Relaxed structures: Cu3Au(111) on ZrO2(100) (polar orthorhombic hafnia structure)

The metal film is strained to fit the substrate, and the learned potential PET-MAD placed it. DFT then relaxed the substrate's upper half and the film's two nearest planes, with the rest of the film rigid.

The strained film alone (24 Au and 72 Cu atoms), relaxed in r2SCAN+rVV10:
96
Lattice="5.0613 0 0 0 25.4216 0 0 0 30.0696" pbc="T T F"
Cu 0.019 16.287 16.685
Cu 2.523 16.289 16.705
Cu 3.802 14.124 16.966
Au 3.812 1.402 17.758
Au 1.28 5.731 17.753
Au 3.808 10.061 17.766
Au 1.272 14.405 17.789
Au 3.809 18.161 17.797
Au 1.281 22.496 17.759
Cu 1.281 1.389 17.91
Cu 2.563 3.575 17.903
Cu 5.057 3.577 17.91
Cu 3.81 5.711 17.901
Cu 0.028 7.902 17.886
Cu 2.53 7.9 17.888
Cu 1.277 10.032 17.901
Cu 2.561 12.243 17.934
Cu 5.051 12.242 17.94
Cu 1.278 18.07 17.949
Cu 2.559 20.334 17.877
Cu 5.06 20.336 17.902
Cu 3.81 22.48 17.917
Cu 0.039 24.672 17.91
Cu 2.526 24.671 17.898
Au 3.811 15.596 19.045
Cu 0.007 0.734 20.09
Cu 2.551 0.733 20.085
Au 1.28 2.879 20.126
Cu 3.81 2.876 20.091
Cu 0.02 5.031 20.09
Cu 2.542 5.03 20.087
Cu 1.28 7.17 20.051
Au 3.811 7.174 20.121
Cu 0.018 9.32 20.094
Cu 2.542 9.321 20.097
Cu 3.812 11.446 20.101
Au 1.281 11.48 20.127
Cu 2.583 13.634 20.135
Cu 5.036 13.629 20.128
Au 1.28 19.687 20.101
Cu 3.809 19.725 20.071
Cu 0.026 21.855 20.083
Cu 2.532 21.855 20.082
Cu 1.279 24.006 20.095
Au 3.809 24.001 20.125
Cu 1.279 15.596 20.165
Cu 2.608 17.563 20.166
Cu 5.011 17.564 20.166
Au 1.279 0.096 22.339
Cu 3.81 0.096 22.338
Cu 0.014 2.214 22.338
Cu 2.544 2.214 22.338
Cu 1.279 4.333 22.338
Au 3.81 4.333 22.339
Cu 0.014 6.451 22.338
Cu 2.544 6.451 22.338
Au 1.279 8.57 22.339
Cu 3.81 8.57 22.338
Cu 0.014 10.688 22.338
Cu 2.544 10.688 22.338
Cu 1.279 12.807 22.338
Au 3.81 12.807 22.339
Cu 0.014 14.925 22.338
Cu 2.544 14.925 22.338
Au 1.279 17.044 22.339
Cu 3.81 17.044 22.338
Cu 0.014 19.162 22.338
Cu 2.544 19.162 22.338
Cu 1.279 21.28 22.338
Au 3.81 21.28 22.339
Cu 0.014 23.399 22.338
Cu 2.544 23.399 22.338
Cu 1.279 1.508 24.484
Au 3.81 1.508 24.484
Cu 0.014 3.627 24.484
Cu 2.544 3.627 24.484
Au 1.279 5.745 24.484
Cu 3.81 5.745 24.484
Cu 0.014 7.864 24.484
Cu 2.544 7.864 24.484
Cu 1.279 9.982 24.484
Au 3.81 9.982 24.484
Cu 0.014 12.1 24.484
Cu 2.544 12.1 24.484
Au 1.279 14.219 24.484
Cu 3.81 14.219 24.484
Cu 0.014 16.337 24.484
Cu 2.544 16.337 24.484
Cu 1.279 18.456 24.484
Au 3.81 18.456 24.484
Cu 0.014 20.574 24.484
Cu 2.544 20.574 24.484
Au 1.279 22.693 24.484
Cu 3.81 22.693 24.484
Cu 0.014 24.811 24.484
Cu 2.544 24.811 24.484

The substrate's slab alone (80 O and 40 Zr atoms), relaxed in r2SCAN+rVV10:
120
Lattice="5.0613 0 0 0 25.4216 0 0 0 30.0696" pbc="T T F"
O 0.03 1.287 5.5
O 0.03 6.371 5.5
O 0.03 11.456 5.5
O 0.03 16.54 5.5
O 0.03 21.624 5.5
O 2.501 4.002 5.714
O 2.501 9.087 5.714
O 2.501 14.171 5.714
O 2.501 19.255 5.714
O 2.501 24.34 5.714
Zr 1.214 2.564 6.45
Zr 1.214 7.648 6.45
Zr 1.214 12.732 6.45
Zr 1.214 17.817 6.45
Zr 1.214 22.901 6.45
Zr 3.838 0.098 6.616
Zr 3.838 5.182 6.616
Zr 3.838 10.267 6.616
Zr 3.838 15.351 6.616
Zr 3.838 20.435 6.616
O 2.753 1.661 7.29
O 2.753 6.746 7.29
O 2.753 11.83 7.29
O 2.753 16.914 7.29
O 2.753 21.999 7.29
O 0.113 3.856 7.591
O 0.113 8.941 7.591
O 0.113 14.025 7.591
O 0.113 19.109 7.591
O 0.113 24.194 7.591
O 0.116 1.322 8.09
O 0.116 6.407 8.09
O 0.116 11.491 8.09
O 0.116 16.575 8.09
O 0.116 21.66 8.09
O 2.794 4.3 8.458
O 2.794 9.384 8.458
O 2.794 14.468 8.458
O 2.794 19.553 8.458
O 2.794 24.637 8.458
Zr 3.843 2.582 9.055
Zr 3.843 7.666 9.055
Zr 3.843 12.751 9.055
Zr 3.843 17.835 9.055
Zr 3.843 22.919 9.055
Zr 1.164 0.035 9.337
Zr 1.164 5.119 9.337
Zr 1.164 10.203 9.337
Zr 1.164 15.288 9.337
Zr 1.164 20.372 9.337
O 2.177 1.831 9.902
O 2.177 6.916 9.902
O 2.177 12 9.902
O 2.177 17.084 9.902
O 2.177 22.169 9.902
O 4.868 3.814 10.425
O 4.868 8.898 10.425
O 4.868 13.982 10.425
O 4.868 19.067 10.425
O 4.868 24.151 10.425
O 4.868 1.271 10.615
O 4.868 6.356 10.615
O 4.868 11.44 10.615
O 4.868 16.524 10.615
O 4.868 21.609 10.615
O 2.193 4.337 11.105
O 2.193 9.421 11.105
O 2.193 14.506 11.105
O 2.193 19.59 11.105
O 2.193 24.674 11.105
Zr 1.165 2.571 11.699
Zr 1.165 7.655 11.699
Zr 1.165 12.74 11.699
Zr 1.165 17.824 11.699
Zr 1.165 22.908 11.699
Zr 3.84 0.028 11.976
Zr 3.84 5.112 11.976
Zr 3.84 10.197 11.976
Zr 3.84 15.281 11.976
Zr 3.84 20.365 11.976
O 2.784 1.733 12.58
O 2.784 6.817 12.58
O 2.784 11.902 12.58
O 2.784 16.986 12.58
O 2.784 22.07 12.58
O 0.116 3.861 12.944
O 0.116 8.946 12.944
O 0.116 14.03 12.944
O 0.116 19.114 12.944
O 0.116 24.199 12.944
O 0.109 1.308 13.447
O 0.109 6.393 13.447
O 0.109 11.477 13.447
O 0.109 16.561 13.447
O 0.109 21.645 13.447
O 2.746 4.185 13.733
O 2.746 9.27 13.733
O 2.746 14.354 13.733
O 2.746 19.438 13.733
O 2.746 24.523 13.733
Zr 3.837 2.63 14.419
Zr 3.837 7.715 14.419
Zr 3.837 12.799 14.419
Zr 3.837 17.883 14.419
Zr 3.837 22.968 14.419
Zr 1.214 0.013 14.579
Zr 1.214 5.098 14.579
Zr 1.214 10.182 14.579
Zr 1.214 15.266 14.579
Zr 1.214 20.351 14.579
O 2.502 1.447 15.32
O 2.502 6.532 15.32
O 2.502 11.616 15.32
O 2.502 16.7 15.32
O 2.502 21.785 15.32
O 0.027 3.823 15.531
O 0.027 8.908 15.531
O 0.027 13.992 15.531
O 0.027 19.076 15.531
O 0.027 24.16 15.531

The strained film alone (24 Au and 72 Cu atoms), relaxed in r2SCAN+rVV10:
96
Lattice="5.0613 0 0 0 25.4216 0 0 0 30.0696" pbc="T T F"
Au 4.042 0.791 17.488
Au 1.511 5.028 17.488
Au 4.042 9.265 17.488
Au 1.511 13.502 17.488
Au 4.042 17.739 17.488
Au 1.511 21.976 17.488
Cu 1.511 0.785 17.672
Cu 0.227 2.92 17.69
Cu 2.796 2.921 17.69
Cu 4.042 5.022 17.672
Cu 0.266 7.158 17.69
Cu 2.758 7.157 17.69
Cu 1.511 9.259 17.672
Cu 0.227 11.394 17.69
Cu 2.796 11.395 17.69
Cu 4.042 13.496 17.672
Cu 0.266 15.632 17.69
Cu 2.758 15.631 17.69
Cu 1.511 17.733 17.672
Cu 0.227 19.868 17.69
Cu 2.796 19.869 17.69
Cu 4.042 21.97 17.672
Cu 0.266 24.105 17.69
Cu 2.758 24.105 17.69
Cu 0.243 0.115 19.859
Cu 2.785 0.115 19.858
Au 1.514 2.231 19.919
Cu 4.045 2.224 19.875
Cu 0.254 4.352 19.858
Cu 2.774 4.352 19.859
Cu 1.514 6.461 19.875
Au 4.045 6.468 19.919
Cu 0.243 8.589 19.859
Cu 2.785 8.589 19.858
Au 1.514 10.705 19.919
Cu 4.045 10.698 19.875
Cu 0.254 12.826 19.858
Cu 2.774 12.826 19.859
Cu 1.514 14.935 19.875
Au 4.045 14.942 19.919
Cu 0.243 17.063 19.859
Cu 2.785 17.063 19.858
Au 1.514 19.179 19.919
Cu 4.045 19.172 19.875
Cu 0.254 21.3 19.858
Cu 2.774 21.3 19.859
Cu 1.514 23.409 19.875
Au 4.045 23.416 19.919
Cu 0.252 1.565 22.119
Cu 2.782 1.565 22.119
Cu 1.517 3.684 22.119
Au 4.048 3.684 22.119
Cu 0.252 5.802 22.119
Cu 2.782 5.802 22.119
Au 1.517 7.921 22.119
Cu 4.048 7.921 22.119
Cu 0.252 10.039 22.119
Cu 2.782 10.039 22.119
Cu 1.517 12.158 22.119
Au 4.048 12.158 22.119
Cu 0.252 14.276 22.119
Cu 2.782 14.276 22.119
Au 1.517 16.395 22.119
Cu 4.048 16.395 22.119
Cu 0.252 18.513 22.119
Cu 2.782 18.513 22.119
Cu 1.517 20.632 22.119
Au 4.048 20.632 22.119
Cu 0.252 22.75 22.119
Cu 2.782 22.75 22.119
Au 1.517 24.869 22.119
Cu 4.048 24.869 22.119
Cu 1.517 0.859 24.264
Au 4.048 0.859 24.264
Cu 0.252 2.978 24.264
Cu 2.782 2.978 24.264
Au 1.517 5.096 24.264
Cu 4.048 5.096 24.264
Cu 0.252 7.215 24.264
Cu 2.782 7.215 24.264
Cu 1.517 9.333 24.264
Au 4.048 9.333 24.264
Cu 0.252 11.451 24.264
Cu 2.782 11.451 24.264
Au 1.517 13.57 24.264
Cu 4.048 13.57 24.264
Cu 0.252 15.688 24.264
Cu 2.782 15.688 24.264
Cu 1.517 17.807 24.264
Au 4.048 17.807 24.264
Cu 0.252 19.925 24.264
Cu 2.782 19.925 24.264
Au 1.517 22.044 24.264
Cu 4.048 22.044 24.264
Cu 0.252 24.162 24.264
Cu 2.782 24.162 24.264
